Relaxed structures: P63/mmc Cd(0001) on P-3m1 HfSe2(0001)

7 cells of Cd(0001) on 4 of HfSe2(0001), with [1-540] along [11-20]; the film is strained by −4.8% and −4.8% in the plane and +8.2% along its normal. The learned potential PET-MAD placed the film on the substrate, for up to three pairs of terminations. DFT then relaxed up to 6 Å on each side of the interface, with the rest of the substrate held and the rest of the film rigid, and the same atoms of each slab alone.

The interface (Cd35Hf16Se32), relaxed in r2SCAN+rVV10:
83
Lattice="7.5095 0 0 -3.7548 6.5034 0 0 0 50.4" pbc="T T F"
Se 1.875 1.083 6.76
Se 5.63 1.083 6.76
Se -0.002 4.334 6.76
Se 3.752 4.334 6.76
Hf 1.873 3.245 8.314
Hf 5.628 3.245 8.314
Hf -0.004 6.497 8.314
Hf 3.751 6.497 8.314
Se -0.002 2.17 9.865
Se 3.753 2.17 9.865
Se -1.879 5.422 9.865
Se 1.876 5.422 9.865
Se 1.877 1.084 12.972
Se 5.632 1.084 12.972
Se 0 4.336 12.972
Se 3.755 4.336 12.972
Hf 0 0 14.527
Hf 3.755 0 14.527
Hf -1.877 3.252 14.527
Hf 1.877 3.252 14.527
Se 0 2.168 16.082
Se 3.755 2.168 16.082
Se -1.877 5.419 16.082
Se 1.877 5.419 16.082
Se 1.877 1.084 19.162
Se 5.632 1.084 19.162
Se 0 4.336 19.162
Se 3.755 4.336 19.162
Hf 0 0 20.717
Hf 3.755 0 20.717
Hf -1.877 3.252 20.717
Hf 1.877 3.252 20.717
Se 0 2.168 22.272
Se 3.755 2.168 22.272
Se -1.877 5.419 22.272
Se 1.877 5.419 22.272
Se 1.88 1.086 25.335
Se 5.637 1.096 25.346
Se -0.001 4.346 25.327
Se 3.768 4.344 25.328
Hf 0.001 0.003 26.877
Hf -1.875 3.271 26.887
Hf 1.883 3.268 26.853
Hf 0.002 6.502 26.879
Se 0.01 2.172 28.454
Se 3.75 2.189 28.454
Se -1.873 5.436 28.475
Se 1.871 5.419 28.467
Cd 0.49 1.695 31.344
Cd 3.227 2.624 31.341
Cd 1.062 4.487 31.53
Cd -1.104 6.337 31.533
Cd 3.735 5.407 31.791
Cd 5.338 0.77 31.884
Cd -1.616 3.553 31.92
Cd 1.537 2.946 34.497
Cd 1.012 0.166 34.642
Cd 3.681 1.097 34.593
Cd 2.077 5.728 34.611
Cd -1.134 2.015 34.771
Cd 4.215 3.875 34.77
Cd -0.597 4.811 34.781
Cd 5.258 0.79 37.641
Cd 0.43 1.719 37.641
Cd 3.112 2.649 37.641
Cd -1.715 3.578 37.641
Cd 0.966 4.507 37.641
Cd 3.648 5.436 37.641
Cd -1.179 6.365 37.641
Cd 0.968 0.166 40.64
Cd 3.65 1.095 40.64
Cd 6.332 2.024 40.64
Cd 1.504 2.953 40.64
Cd 4.186 3.882 40.64
Cd -0.642 4.811 40.64
Cd 2.04 5.74 40.64
Cd 5.259 0.789 43.64
Cd 0.431 1.718 43.64
Cd 3.113 2.647 43.64
Cd -1.714 3.576 43.64
Cd 0.968 4.505 43.64
Cd 3.65 5.434 43.64
Cd -1.178 6.363 43.64

The strained slab of P63/mmc Cd(0001) alone (Cd35), relaxed in r2SCAN+rVV10:
35
Lattice="7.5095 0 0 -3.7548 6.5034 0 0 0 25.6" pbc="T T F"
Cd 5.339 0.77 6.943
Cd 0.508 1.698 6.894
Cd 3.192 2.629 6.901
Cd -1.637 3.555 6.94
Cd 1.043 4.488 6.915
Cd 3.728 5.413 6.919
Cd -1.102 6.343 6.917
Cd 3.704 1.077 9.846
Cd 1.558 2.935 9.834
Cd 1.02 0.151 9.891
Cd -1.125 2.009 9.931
Cd 4.238 3.866 9.932
Cd -0.589 4.795 9.928
Cd 2.095 5.723 9.87
Cd 5.291 0.775 12.888
Cd 0.463 1.704 12.888
Cd 3.145 2.633 12.888
Cd -1.682 3.562 12.888
Cd 1 4.491 12.888
Cd 3.682 5.42 12.888
Cd -1.146 6.349 12.888
Cd 1.001 0.15 15.887
Cd 3.683 1.079 15.887
Cd -1.145 2.009 15.887
Cd 1.537 2.938 15.887
Cd 4.219 3.867 15.887
Cd -0.608 4.796 15.887
Cd 2.074 5.725 15.887
Cd 5.292 0.774 18.887
Cd 0.465 1.703 18.887
Cd 3.147 2.632 18.887
Cd -1.681 3.561 18.887
Cd 1.001 4.49 18.887
Cd 3.683 5.419 18.887
Cd -1.145 6.348 18.887
